Relaxed surfaces of CdO3Na4 (Imm2)

Miller indices refer to the conventional cell with roughly a = 3.8 Å, b = 11.8 Å, c = 5.5 Å. A slab's termination, or an adsorbate's site, needn't be the most stable one. Unless it was free, the lattice is the bulk crystal's, which may come from another functional.

A (031) slab (8 Cd, 32 Na and 24 O atoms), relaxed in r2SCAN+rVV10 with the first 26 atoms held:
64
Lattice="7.4157 0 0 1.8539 10.0554 0 0 0 27.5313" pbc="T T F"
Na 1.854 1.086 11.599
Na 5.562 1.086 11.599
Na 3.708 4.162 11.984
Na 7.416 4.162 11.984
O 3.708 2.018 12.565
O 7.416 2.018 12.565
O 1.854 5.374 12.559
O 5.562 5.374 12.559
O 3.708 9.078 12.817
O 7.416 9.078 12.817
Na 3.708 6.787 13
Na 7.416 6.787 13
Cd 3.708 0.03 13.542
Cd 7.416 0.03 13.542
Na 1.854 2.885 13.766
Na 5.562 2.885 13.766
Na 1.854 5.504 14.777
Na 5.562 5.504 14.777
Na 3.708 8.579 15.161
Na 7.416 8.579 15.161
O 3.708 6.435 15.743
O 7.416 6.435 15.743
O 1.854 9.792 15.737
O 5.562 9.792 15.737
O 1.854 3.44 15.995
O 5.562 3.44 15.995
Na 3.715 6.641 8.384
Na 7.418 6.717 8.418
Na 1.852 3.497 8.718
Na 1.915 9.911 8.676
Na 5.498 9.889 8.665
O 1.853 1.234 9.281
O 5.534 7.614 9.323
O 1.896 7.683 9.288
O 5.554 0.761 9.429
O 3.62 4.668 9.647
O 7.506 4.69 9.642
Na 3.933 2.309 9.784
Na 7.174 2.321 9.775
Cd 5.562 5.636 10.35
Cd 1.857 5.877 10.485
Na 7.397 8.676 10.486
Na 3.743 8.537 10.569
Na 1.811 1.177 16.16
Na 5.601 1.181 16.158
Cd 3.712 4.459 16.716
Cd 7.413 4.382 16.8
Na 5.558 7.29 16.926
Na 1.86 7.158 16.952
Na 1.844 9.937 17.852
Na 3.706 0.193 17.978
Na 2.049 2.939 18.536
Na 5.365 2.952 18.548
O 1.745 0.713 18.869
O 5.665 0.749 18.87
O 3.701 4.437 18.88
O 7.417 4.046 18.998
O 1.827 7.789 19.171
O 5.578 7.792 19.19
Na 1.811 5.522 19.527
Na 5.599 5.531 19.493
Cd 3.712 8.714 19.523
Cd 7.4 8.781 19.562
Na 7.422 1.825 19.88

A (010) slab (3 Cd, 12 Na and 9 O atoms), relaxed in r2SCAN+rVV10:
24
Lattice="3.7079 0 0 0 5.4419 0 0 0 30.9517" pbc="T T F"
Na 0 1.433 7.301
O 1.854 2.628 7.725
Na 0 3.932 8.199
O 0 0.284 9.553
Cd 1.854 1.517 9.608
Na 0 3.973 11.097
O 1.854 2.556 11.574
Na 0 1.245 11.792
Na 1.854 3.965 13.288
O 0 5.285 13.516
Na 1.854 1.255 13.982
O 1.854 3.007 15.476
Cd 0 4.25 15.476
Na 1.854 1.255 16.97
O 0 5.285 17.436
Na 1.854 3.965 17.664
Na 0 1.245 19.16
O 1.854 2.556 19.378
Na 0 3.973 19.855
Cd 1.854 1.517 21.344
O 0 0.284 21.398
Na 0 3.932 22.753
O 1.854 2.628 23.227
Na 0 1.433 23.651

A (031) slab (4 Cd, 16 Na and 12 O atoms), relaxed in r2SCAN+rVV10 with the first 14 atoms held:
32
Lattice="3.7079 0 0 1.8539 10.0554 0 0 0 26.5198" pbc="T T F"
Na 1.854 9.8 10.972
O 1.854 0.956 11.548
O 1.854 7.656 11.554
O 3.708 4.66 11.806
Na 3.708 2.37 11.988
Cd 1.854 5.668 12.531
Na 3.708 8.522 12.754
Na 1.854 1.086 13.766
Na 3.708 4.162 14.15
O 3.708 2.018 14.732
O 1.854 5.374 14.726
O 3.708 9.078 14.984
Na 3.708 6.787 15.166
Cd 3.708 0.03 15.708
Na 3.708 2.239 7.381
Na 1.854 5.401 7.596
O 1.854 3.237 8.293
O 3.708 6.522 8.262
Na 1.854 8.135 8.279
O 3.708 0.327 8.695
Cd 1.854 1.299 9.365
Na 3.708 4.23 9.474
Na 3.708 6.845 10.464
Na 1.854 2.869 15.867
Na 1.854 5.575 16.934
Na 3.708 8.583 17.271
O 1.854 9.692 17.949
O 1.854 3.382 18.137
O 3.708 6.422 18.063
Na 1.854 1.06 18.448
Cd 3.708 4.292 18.68
Na 1.854 7.523 19

A (101) slab (8 Cd, 32 Na and 24 O atoms), relaxed in r2SCAN+rVV10 with the first 22 atoms held:
64
Lattice="6.732 0 0 -0.2908 11.4874 0 0 0 27.0768" pbc="T T F"
O 1.921 3.427 11.461
O 5.142 9.171 11.461
Na 3.445 1.659 12.004
Na 6.35 3.805 12.004
Na -0.066 7.403 12.004
Na 2.839 9.549 12.004
Na 1.726 0.041 13.538
Na 5.867 1.494 13.538
Na 4.947 5.785 13.538
Na 2.355 7.238 13.538
Cd 1.93 3.443 13.692
Cd 5.151 9.186 13.692
O 3.213 1.735 14.28
O 6.537 3.646 14.28
O 6.433 7.479 14.28
O 3.025 9.39 14.28
O 2.943 5.248 14.525
O 6.163 10.992 14.525
Na 4.467 3.48 15.068
Na 0.639 5.626 15.068
Na 0.955 9.224 15.068
Na 3.86 11.37 15.068
Na 0.242 3.511 7.644
Na 3.462 9.255 7.644
Cd 3.091 5.093 7.955
Cd 6.312 10.837 7.955
O 4.752 3.955 8.25
O 1.24 9.699 8.25
O 1.118 5.453 8.29
O 4.339 11.197 8.29
O 0.642 1.436 8.434
O 3.863 7.18 8.434
Na 2.532 0.224 8.544
Na 5.753 5.968 8.544
Na 5.14 1.852 8.728
Na 1.629 7.595 8.728
Na 4.119 3.948 10.501
Na 0.607 9.692 10.501
Cd 0.856 1.58 10.592
Na 1.276 5.408 10.555
Cd 4.077 7.324 10.592
Na 4.496 11.152 10.555
O 5.489 1.836 11.278
O 5.417 5.697 11.308
O 1.977 7.58 11.278
O 1.906 11.441 11.308
Na 2.798 1.776 16.5
Na 0.055 3.314 16.501
Na 6.019 7.52 16.5
Na 3.276 9.057 16.501
Cd 3.095 5.519 16.674
Cd 6.316 11.263 16.674
O 4.13 3.585 17.459
O 0.905 5.393 17.459
O 0.619 9.329 17.459
O 4.126 11.137 17.459
O 0.845 1.507 17.716
O 4.066 7.251 17.716
Na 5.23 1.686 18.31
Na 5.443 5.342 18.31
Na 1.719 7.43 18.31
Na 1.932 11.086 18.31
Na 1.975 3.521 18.508
Na 5.196 9.265 18.508

A (051) slab (5 Cd, 20 Na and 15 O atoms), relaxed in r2SCAN+rVV10 with the first 16 atoms held:
40
Lattice="3.7079 0 0 1.8539 14.8179 0 0 0 25.7475" pbc="T T F"
O 3.708 5.271 11.199
Na 3.708 9.246 11.297
Na 3.708 0.29 11.439
O 1.854 1.598 11.741
Cd 1.854 6.41 11.691
Na 3.708 12.022 11.723
Na 3.708 3.073 11.868
O 1.854 13.139 12.467
O 3.708 10.267 13.355
Na 3.708 14.243 13.453
Na 3.708 5.287 13.595
Cd 1.854 11.407 13.847
Na 1.854 2.2 13.879
O 1.854 6.594 13.898
Na 3.708 8.069 14.025
O 3.708 3.317 14.623
Na 3.708 1.944 7.399
O 1.854 3.065 8.217
O 3.708 0.259 9.089
Na 3.708 4.038 9.158
Na 1.854 10.07 9.2
Na 1.854 12.818 9.319
Cd 1.854 1.317 9.53
Na 3.708 7.078 9.542
O 3.708 11.23 9.649
O 1.854 8.089 10.313
Na 1.854 4.349 15.612
O 1.854 0.389 15.657
Na 3.708 10.275 15.681
Cd 3.708 1.585 16.021
Na 1.854 7.292 16.003
O 1.854 11.486 16.125
Na 3.708 12.97 16.142
O 3.708 8.375 16.921
Na 1.854 9.655 17.596
O 1.854 5.501 17.651
Cd 3.708 6.465 17.998
Na 1.854 0.723 18.085
O 3.708 2.009 18.184
Na 1.854 3.379 18.5

A (101) slab (16 Cd, 64 Na and 48 O atoms), relaxed in r2SCAN+rVV10 with the first 44 atoms held:
128
Lattice="13.1701 0 0 -6.585 11.7439 0 0 0 27.0768" pbc="T T F"
O 2.656 0 11.461
O 9.241 0 11.461
O -0.636 5.872 11.461
O 5.949 5.872 11.461
Na 3.453 2.194 12.004
Na 10.038 2.194 12.004
Na 0.161 3.678 12.004
Na 6.746 3.678 12.004
Na 0.161 8.066 12.004
Na 6.746 8.066 12.004
Na -3.132 9.55 12.004
Na 3.453 9.55 12.004
Na 5.705 1.486 13.538
Na 12.29 1.486 13.538
Na 2.412 4.386 13.538
Na 8.997 4.386 13.538
Na 2.412 7.357 13.538
Na 8.997 7.357 13.538
Na -0.88 10.258 13.538
Na 5.705 10.258 13.538
Cd 2.638 0 13.692
Cd 9.223 0 13.692
Cd -0.655 5.872 13.692
Cd 5.931 5.872 13.692
O 3.5 1.954 14.28
O 10.085 1.954 14.28
O 0.208 3.918 14.28
O 6.793 3.918 14.28
O 0.208 7.826 14.28
O 6.793 7.826 14.28
O -3.085 9.79 14.28
O 3.5 9.79 14.28
O 0.568 0 14.525
O 7.154 0 14.525
O -2.724 5.872 14.525
O 3.861 5.872 14.525
Na 1.365 2.194 15.068
Na 7.95 2.194 15.068
Na -1.927 3.678 15.068
Na 4.658 3.678 15.068
Na -1.927 8.066 15.068
Na 4.658 8.066 15.068
Na -5.22 9.55 15.068
Na 1.365 9.55 15.068
Na 6.611 4.135 7.434
Na 3.319 10.009 7.434
Na 9.901 1.785 7.6
Na 6.609 7.656 7.599
Cd -3.209 5.791 7.777
Cd -6.503 11.662 7.779
Cd 7.141 0.072 7.895
Cd 3.849 5.943 7.894
Na -0.418 5.818 8.026
Na -3.712 11.684 8.028
O 7.627 2.079 8.132
O 4.334 7.95 8.132
O 10.848 3.913 8.246
O 4.536 4.04 8.202
O 7.555 9.785 8.246
O 1.243 9.913 8.202
O 1.255 1.554 8.322
O 7.874 5.863 8.286
O -2.038 7.428 8.322
O 4.58 11.736 8.286
Na 2.297 3.519 8.477
O 1.714 5.76 8.456
Na -0.996 9.392 8.479
O -1.579 11.632 8.456
Na 5.308 2.097 8.796
Na -0.775 2.466 8.84
Na 2.017 7.97 8.796
Na -4.069 8.337 8.841
Na 8.72 3.69 9.071
Na 5.428 9.56 9.073
Na 7.711 1.471 10.543
Na 4.495 4.279 10.509
Na 4.418 7.34 10.545
Na 1.201 10.152 10.51
Cd 11.281 0.081 10.57
Na 1.253 1.56 10.59
Na -2.128 4.381 10.574
Cd 7.988 5.952 10.57
Na -2.04 7.432 10.591
Na -5.42 10.254 10.575
Cd 1.51 5.801 10.658
Cd -1.782 11.673 10.658
O -1.028 2.012 11.147
O -4.32 7.883 11.147
O 5.566 1.955 11.199
O 2.28 3.844 11.216
O 2.274 7.826 11.2
O -1.013 9.716 11.217
O 8.853 3.988 11.255
O 5.56 9.862 11.256
Na 10.306 1.673 16.545
Na 7.017 4.343 16.497
Na 7.014 7.544 16.545
Na 3.723 10.219 16.496
Na 3.496 1.36 16.639
Na 0.203 7.232 16.639
Na 0.282 4.276 16.687
Cd 3.667 5.869 16.698
Na -3.01 10.148 16.687
Cd 0.374 11.742 16.698
Cd 0.461 0.009 16.838
Cd -2.831 5.882 16.838
O 1.287 2.045 17.313
O -2.028 3.838 17.305
O -2.004 7.917 17.313
O -5.32 9.709 17.304
O 8.071 1.869 17.437
O 4.78 7.74 17.436
O 4.839 4.054 17.455
O 1.548 9.927 17.454
O 1.729 5.857 17.603
O -1.563 11.728 17.603
O 11.482 0.019 17.727
O 8.189 5.891 17.727
Na 5.849 2.115 18.205
Na 2.578 3.743 18.226
Na 2.557 7.987 18.202
Na -0.713 9.615 18.225
Na -0.779 2.152 18.302
Na 9.1 3.757 18.291
Na -4.071 8.024 18.301
Na 5.807 9.628 18.289
Na 9.223 0.029 18.49
Na 5.932 5.899 18.49
